Relaxed structures: F-43m BN(111)A on R-3m B(10-11)

4 cells of BN(111)A on 1 of B(10-11), with [1-10] along [1-210]; the film is strained by −0.4% and −4.1% in the plane and +0.3% along its normal. The learned potential PET-MAD placed the film on the substrate, for up to three pairs of terminations. DFT then relaxed up to 6 Å on each side of the interface, with the rest of the substrate held and the rest of the film rigid, and the same atoms of each slab alone.

The interface (84 B and 36 N atoms), relaxed in r2SCAN+rVV10:
120
Lattice="4.896 0 0 -2.448 4.4025 0 0 0 48" pbc="T T F"
B 2.449 1.077 7.16
B 2.45 2.673 7.208
B -0.899 1.881 7.597
B 0.896 1.88 7.596
B 1.558 0.407 8.455
B 3.336 0.406 8.456
B -1.572 3.313 8.522
B 1.574 3.313 8.521
B -1.005 1.838 9.388
B 1.007 1.838 9.387
B 2.448 0.91 9.871
B 2.448 2.693 9.958
B 0.001 2.365 10.994
B 0 4.169 11.087
B -1.443 3.222 11.57
B 1.443 3.222 11.57
B -0.871 1.752 12.417
B 0.871 1.752 12.417
B 1.577 0.247 12.497
B 3.319 0.247 12.497
B -1.443 3.18 13.344
B 1.443 3.18 13.344
B 0 2.237 13.846
B 0 4.024 13.938
B 2.448 3.739 14.992
B 0 1.123 15.084
B 1.443 0.18 15.586
B 3.453 0.18 15.586
B -1.577 3.114 16.433
B 1.577 3.114 16.433
B -0.871 1.608 16.513
B 0.871 1.608 16.513
B 1.443 0.139 17.36
B 3.453 0.139 17.36
B 2.45 3.599 17.851
B -0.002 0.981 17.954
B 2.442 0.706 19.014
B 2.449 2.49 19.089
B 3.89 1.533 19.625
B 0.975 1.555 19.578
B 1.564 0.077 20.419
B 3.274 0.07 20.478
B -1.593 2.981 20.506
B 1.605 3.017 20.498
B 1.093 1.591 21.32
B 3.772 1.507 21.433
B 2.29 0.589 21.938
B 2.458 2.364 21.952
N 0.032 1.767 22.226
B 1.649 0.165 23.613
B 0.235 2.192 23.684
B 2.648 2.396 23.668
B 3.954 0.123 24
N 0.309 3.727 24.243
N -2.13 3.84 24.19
N 1.498 1.579 24.265
N 3.89 1.575 24.287
B 1.498 1.569 25.805
B 3.925 1.577 25.844
B 0.279 3.75 25.831
B 2.74 3.793 25.825
N -0.951 3.034 26.35
N 1.512 3.033 26.345
N 0.27 0.839 26.355
N 2.715 0.82 26.356
B 0.274 0.821 27.916
B 2.722 0.821 27.916
B -0.95 3.022 27.916
B 1.498 3.022 27.916
N 1.498 0.082 28.443
N 3.946 0.082 28.443
N 0.274 2.283 28.443
N 2.722 2.283 28.443
B 1.498 0.087 30.008
B 3.946 0.087 30.008
B 0.274 2.288 30.008
B 2.722 2.288 30.008
N 1.498 1.55 30.534
N 3.946 1.55 30.534
N 0.274 3.751 30.534
N 2.722 3.751 30.534
B 1.498 1.554 32.099
B 3.946 1.554 32.099
B 0.274 3.756 32.099
B 2.722 3.756 32.099
N 0.274 0.816 32.626
N 2.722 0.816 32.626
N -0.95 3.017 32.626
N 1.498 3.017 32.626
B 0.274 0.821 34.191
B 2.722 0.821 34.191
B -0.95 3.022 34.191
B 1.498 3.022 34.191
N 1.498 0.082 34.717
N 3.946 0.082 34.717
N 0.274 2.283 34.717
N 2.722 2.283 34.717
B 1.498 0.087 36.282
B 3.946 0.087 36.282
B 0.274 2.288 36.282
B 2.722 2.288 36.282
N 1.498 1.55 36.809
N 3.946 1.55 36.809
N 0.274 3.751 36.809
N 2.722 3.751 36.809
B 3.947 1.533 38.358
B 1.499 1.55 38.371
B 0.285 3.731 38.372
B 2.712 3.731 38.372
N 0.293 0.782 38.897
N 2.703 0.782 38.897
N -0.95 3.017 38.9
N 1.498 2.994 38.856
B 0.057 0.916 40.437
B 2.938 0.918 40.436
B -0.95 2.698 40.422
B 1.497 2.984 40.524
N 3.943 0.026 40.945
N 0.29 2.239 40.948
N 2.704 2.24 40.947

The strained slab of F-43m BN(111)A alone (36 B and 36 N atoms), relaxed in r2SCAN+rVV10:
72
Lattice="4.896 0 0 -2.448 4.4025 0 0 0 32" pbc="T T F"
N 0.264 0.825 6.837
B 1.35 0.183 7.804
B 4.074 0.184 7.804
B 0.263 2.111 7.799
N 0.265 3.764 7.975
B 2.711 2.312 8.32
N 1.509 1.577 8.539
N 3.913 1.577 8.54
N 2.712 3.737 8.539
B 0.263 3.758 10.041
B 1.481 1.554 10.075
B 3.942 1.554 10.075
B 2.711 3.766 10.074
N 0.263 0.816 10.599
N 2.711 0.805 10.576
N -0.951 3.023 10.58
N 1.477 3.024 10.58
B 0.263 0.807 12.152
B 2.711 0.807 12.152
B -0.961 3.008 12.152
B 1.487 3.008 12.152
N 1.486 0.068 12.679
N 3.934 0.068 12.679
N 0.262 2.269 12.679
N 2.71 2.269 12.679
B 1.487 0.073 14.244
B 3.935 0.073 14.244
B 0.263 2.274 14.244
B 2.711 2.274 14.244
N 1.486 1.536 14.771
N 3.934 1.536 14.771
N 0.262 3.737 14.771
N 2.71 3.737 14.771
B 1.487 1.54 16.335
B 3.935 1.54 16.335
B 0.263 3.742 16.335
B 2.711 3.742 16.335
N 0.262 0.802 16.862
N 2.71 0.802 16.862
N -0.962 3.003 16.862
N 1.486 3.003 16.862
B 0.263 0.807 18.427
B 2.711 0.807 18.427
B -0.961 3.008 18.427
B 1.487 3.008 18.427
N 1.486 0.068 18.954
N 3.934 0.068 18.954
N 0.262 2.269 18.954
N 2.71 2.269 18.954
B 1.487 0.073 20.519
B 3.935 0.073 20.519
B 0.263 2.274 20.519
B 2.711 2.274 20.519
N 1.486 1.536 21.045
N 3.934 1.536 21.045
N 0.262 3.737 21.045
N 2.71 3.737 21.045
B 1.487 1.536 22.607
B 3.935 1.519 22.595
B 0.274 3.717 22.609
B 2.701 3.717 22.609
N 0.281 0.768 23.134
N 2.691 0.768 23.134
N -0.962 3.003 23.137
N 1.486 2.981 23.093
B 0.045 0.902 24.673
B 2.926 0.904 24.672
B -0.962 2.684 24.659
B 1.486 2.97 24.761
N 3.931 0.012 25.182
N 0.278 2.225 25.184
N 2.693 2.226 25.183

The interface (84 B and 36 N atoms), relaxed in r2SCAN+rVV10:
120
Lattice="4.896 0 0 -2.448 4.4025 0 0 0 48" pbc="T T F"
B 2.449 1.077 6.829
B 2.45 2.673 6.877
B -0.899 1.881 7.266
B 0.896 1.88 7.265
B 1.558 0.407 8.124
B 3.336 0.406 8.126
B -1.572 3.313 8.192
B 1.574 3.313 8.191
B -1.005 1.838 9.057
B 1.007 1.838 9.056
B 2.448 0.91 9.541
B 2.448 2.693 9.627
B 0.001 2.365 10.663
B 0 4.169 10.757
B -1.443 3.222 11.24
B 1.443 3.222 11.24
B -0.871 1.752 12.087
B 0.871 1.752 12.087
B 1.577 0.247 12.167
B 3.319 0.247 12.167
B -1.443 3.18 13.013
B 1.443 3.18 13.013
B 0 2.237 13.515
B 0 4.024 13.607
B 2.448 3.739 14.662
B 0 1.123 14.753
B 1.443 0.18 15.255
B 3.453 0.18 15.255
B -1.577 3.114 16.102
B 1.577 3.114 16.102
B -0.871 1.608 16.182
B 0.871 1.608 16.182
B 1.443 0.139 17.029
B 3.453 0.139 17.029
B 2.447 3.599 17.525
B -0.001 0.984 17.631
B 2.451 0.696 18.677
B 2.447 2.479 18.761
B 3.89 1.533 19.259
B 1.013 1.557 19.275
B 1.587 0.095 20.125
B 3.323 0.08 20.142
B -1.553 2.963 20.154
B 1.589 2.982 20.188
B 3.966 1.5 21.035
B 0.968 1.555 21.062
B 2.398 0.605 21.555
B 2.545 2.413 21.635
N 2.746 3.374 22.782
B -0.78 4.117 23.011
B 1.589 3.968 23.349
B 0.299 1.704 23.386
N 0.324 3.184 23.725
N 1.463 0.936 23.828
N 4.047 0.918 23.861
B 1.536 0.941 25.305
B 3.942 0.953 25.326
B 0.284 3.188 25.305
B 2.732 3.165 25.59
N 0.291 0.208 25.915
N 2.738 0.214 25.89
N -0.937 2.428 25.862
N 1.51 2.423 25.865
B 0.291 0.206 27.459
B 2.739 0.206 27.459
B -0.933 2.407 27.459
B 1.515 2.407 27.459
N 0.29 1.669 27.986
N 2.738 1.669 27.986
N -0.934 3.87 27.986
N 1.514 3.87 27.986
B 0.291 1.673 29.551
B 2.739 1.673 29.551
B -0.933 3.875 29.551
B 1.515 3.875 29.551
N 1.514 0.935 30.078
N 3.962 0.935 30.078
N 0.29 3.136 30.078
N 2.738 3.136 30.078
B 1.515 0.94 31.642
B 3.963 0.94 31.642
B 0.291 3.141 31.642
B 2.739 3.141 31.642
N 0.29 0.201 32.169
N 2.738 0.201 32.169
N -0.934 2.402 32.169
N 1.514 2.402 32.169
B 0.291 0.206 33.734
B 2.739 0.206 33.734
B -0.933 2.407 33.734
B 1.515 2.407 33.734
N 0.29 1.669 34.261
N 2.738 1.669 34.261
N -0.934 3.87 34.261
N 1.514 3.87 34.261
B 0.291 1.673 35.826
B 2.739 1.673 35.826
B -0.933 3.875 35.826
B 1.515 3.875 35.826
N 1.514 0.935 36.352
N 3.962 0.935 36.352
N 0.29 3.136 36.352
N 2.738 3.136 36.352
B 1.523 0.912 37.918
B 3.961 0.914 37.922
B 0.291 3.132 37.921
B 2.743 3.122 37.903
N 0.294 0.171 38.419
N -0.935 2.379 38.418
N 1.519 2.378 38.409
N 2.739 0.181 38.499
B 0.289 0.246 39.958
B -0.869 2.315 39.96
B 1.442 2.314 39.95
B 2.737 0.152 40.294
N 0.29 1.613 40.465
N 2.734 1.695 40.583
N -0.992 3.789 40.576
N 1.566 3.79 40.571
B 2.734 3.078 41.175

The strained slab of F-43m BN(111)A alone (36 B and 36 N atoms), relaxed in r2SCAN+rVV10:
72
Lattice="4.896 0 0 -2.448 4.4025 0 0 0 30.72" pbc="T T F"
B 0.3 1.607 6.565
B -0.968 3.905 6.571
B 1.568 3.905 6.572
N 1.511 0.908 6.749
N 3.986 0.909 6.749
N 0.3 3.126 6.755
N 2.748 3.167 6.752
B 1.538 0.922 8.33
B 3.959 0.922 8.33
B 2.748 3.1 8.329
B 0.3 3.116 8.413
N 0.301 0.177 8.895
N 2.748 0.174 8.879
N -0.926 2.375 8.876
N 1.527 2.375 8.876
B 0.3 0.166 10.445
B 2.748 0.166 10.445
B -0.924 2.367 10.445
B 1.524 2.367 10.445
N 0.3 1.628 10.972
N 2.748 1.628 10.972
N -0.924 3.829 10.972
N 1.524 3.829 10.972
B 0.3 1.633 12.537
B 2.748 1.633 12.537
B -0.924 3.834 12.537
B 1.524 3.834 12.537
N 1.524 0.894 13.064
N 3.972 0.894 13.064
N 0.3 3.096 13.064
N 2.748 3.096 13.064
B 1.524 0.899 14.629
B 3.972 0.899 14.629
B 0.3 3.101 14.629
B 2.748 3.101 14.629
N 0.3 0.161 15.155
N 2.748 0.161 15.155
N -0.924 2.362 15.155
N 1.524 2.362 15.155
B 0.3 0.166 16.72
B 2.748 0.166 16.72
B -0.924 2.367 16.72
B 1.524 2.367 16.72
N 0.3 1.628 17.247
N 2.748 1.628 17.247
N -0.924 3.829 17.247
N 1.524 3.829 17.247
B 0.3 1.633 18.812
B 2.748 1.633 18.812
B -0.924 3.834 18.812
B 1.524 3.834 18.812
N 1.524 0.894 19.338
N 3.972 0.894 19.338
N 0.3 3.096 19.338
N 2.748 3.096 19.338
B 1.532 0.872 20.904
B 3.97 0.873 20.908
B 0.301 3.092 20.907
B 2.752 3.082 20.889
N 0.303 0.131 21.405
N -0.925 2.338 21.404
N 1.528 2.338 21.395
N 2.749 0.141 21.485
B 0.299 0.206 22.944
B -0.859 2.275 22.946
B 1.452 2.274 22.937
B 2.746 0.112 23.28
N 0.3 1.573 23.451
N 2.743 1.654 23.569
N -0.982 3.749 23.562
N 1.575 3.75 23.557
B 2.743 3.038 24.161
